Relaxed surfaces of CoSn (P6/mmm)

Miller indices refer to the conventional cell with roughly a = 5.2 Å, c = 4.2 Å. A slab's termination, or an adsorbate's site, needn't be the most stable one. Unless it was free, the lattice is the bulk crystal's, which may come from another functional.

A (0001) slab with H added as an adsorbate (Co36HSn36, net moment 0.9 μB), relaxed in r2SCAN with the first 36 atoms held:
73
Lattice="7.753 4.6261 0 -7.753 4.6261 0 0 0 29.2983" pbc="T T F"
Sn -5.169 3.104 5.835
Sn 0 3.104 5.835
Sn 5.169 3.104 5.835
Sn -5.169 6.148 5.835
Sn 0 6.148 5.835
Sn 5.169 6.148 5.835
Sn 0 0 7.973
Co -3.876 2.313 8.049
Co -1.292 2.313 8.049
Co 1.292 2.313 8.049
Co 3.876 2.313 8.049
Sn -2.584 4.626 7.973
Sn 2.584 4.626 7.973
Co -1.292 6.939 8.049
Co 1.292 6.939 8.049
Co -5.169 4.626 8.059
Co 0 4.626 8.059
Co 5.169 4.626 8.059
Sn -5.169 3.103 10.181
Sn 0 3.103 10.181
Sn 5.169 3.103 10.181
Sn -5.169 6.149 10.181
Sn 0 6.149 10.181
Sn 5.169 6.149 10.181
Sn 0 0 12.326
Co -3.876 2.313 12.326
Co -1.292 2.313 12.326
Co 1.292 2.313 12.326
Co 3.876 2.313 12.326
Co -5.169 4.626 12.326
Sn -2.584 4.626 12.326
Co 0 4.626 12.326
Sn 2.584 4.626 12.326
Co 5.169 4.626 12.326
Co -1.292 6.939 12.326
Co 1.292 6.939 12.326
Sn -5.167 3.101 14.473
Sn -0.002 3.101 14.473
Sn 5.169 3.102 14.474
Sn -5.167 6.151 14.473
Sn -0.002 6.151 14.473
Sn 5.169 6.15 14.478
Sn -0.004 0.003 16.641
Co -1.285 2.314 16.613
Co 1.292 2.316 16.618
Co -5.171 4.63 16.62
Sn -2.584 4.618 16.638
Co 0.002 4.63 16.62
Sn 2.588 4.63 16.641
Co 5.169 4.612 16.611
Co -3.874 6.936 16.631
Co -1.295 6.936 16.631
Co 1.292 6.942 16.618
Co 3.869 6.941 16.613
Sn 5.169 6.141 18.722
Sn -5.147 3.092 18.771
Sn -0.022 3.092 18.771
Sn 5.169 3.121 18.789
Sn -5.174 6.15 18.775
Sn 0.005 6.15 18.775
Co 1.265 2.286 20.886
Co 3.859 2.343 20.892
Co -5.139 4.622 20.855
Co -0.03 4.622 20.855
Co 1.319 6.912 20.886
Co -1.275 6.969 20.892
Co -3.85 2.319 21.006
Co -1.319 2.319 21.006
Co 5.169 4.641 20.965
Sn 2.536 4.595 21.195
Sn -2.584 4.698 21.214
Sn 0.048 9.221 21.195
H 5.169 6.088 21.892

A (0001) slab with S added as an adsorbate (Co36SSn36, net moment 1 μB), relaxed in r2SCAN with the first 36 atoms held:
73
Lattice="7.753 4.6261 0 -7.753 4.6261 0 0 0 29.2983" pbc="T T F"
Sn -5.169 3.104 5.835
Sn 0 3.104 5.835
Sn 5.169 3.104 5.835
Sn -5.169 6.148 5.835
Sn 0 6.148 5.835
Sn 5.169 6.148 5.835
Sn 0 0 7.973
Co -3.876 2.313 8.049
Co -1.292 2.313 8.049
Co 1.292 2.313 8.049
Co 3.876 2.313 8.049
Sn -2.584 4.626 7.973
Sn 2.584 4.626 7.973
Co -1.292 6.939 8.049
Co 1.292 6.939 8.049
Co -5.169 4.626 8.059
Co 0 4.626 8.059
Co 5.169 4.626 8.059
Sn -5.169 3.103 10.181
Sn 0 3.103 10.181
Sn 5.169 3.103 10.181
Sn -5.169 6.149 10.181
Sn 0 6.149 10.181
Sn 5.169 6.149 10.181
Sn 0 0 12.326
Co -3.876 2.313 12.326
Co -1.292 2.313 12.326
Co 1.292 2.313 12.326
Co 3.876 2.313 12.326
Co -5.169 4.626 12.326
Sn -2.584 4.626 12.326
Co 0 4.626 12.326
Sn 2.584 4.626 12.326
Co 5.169 4.626 12.326
Co -1.292 6.939 12.326
Co 1.292 6.939 12.326
Sn -5.163 3.098 14.472
Sn -0.005 3.098 14.472
Sn 5.169 3.099 14.481
Sn -5.164 6.152 14.476
Sn -0.004 6.152 14.476
Sn 5.169 6.151 14.473
Co -3.868 2.311 16.625
Co -1.301 2.311 16.625
Co 1.285 2.305 16.612
Co 3.874 2.319 16.631
Co -5.174 4.619 16.608
Sn -2.584 4.63 16.629
Co 0.006 4.619 16.608
Sn 2.589 4.623 16.636
Co 5.169 4.637 16.611
Sn 7.749 4.623 16.636
Co -1.289 6.945 16.631
Co 1.299 6.931 16.612
Sn 5.169 3.117 18.749
Sn -5.157 3.092 18.761
Sn -0.012 3.092 18.761
Sn -5.156 6.144 18.756
Sn -0.013 6.144 18.756
Sn 5.169 6.144 18.792
Co -5.129 4.602 20.845
Co -0.04 4.602 20.845
Co 1.285 2.3 20.853
Co 5.169 4.59 20.904
Co 1.3 6.926 20.853
Co -1.255 2.3 20.961
Co 3.876 2.331 21.009
Co 3.839 6.926 20.961
Co -1.292 6.957 21.009
Sn -7.701 4.604 21.161
Sn -2.584 4.623 21.207
Sn 2.532 4.604 21.161
S 5.169 6.065 22.474
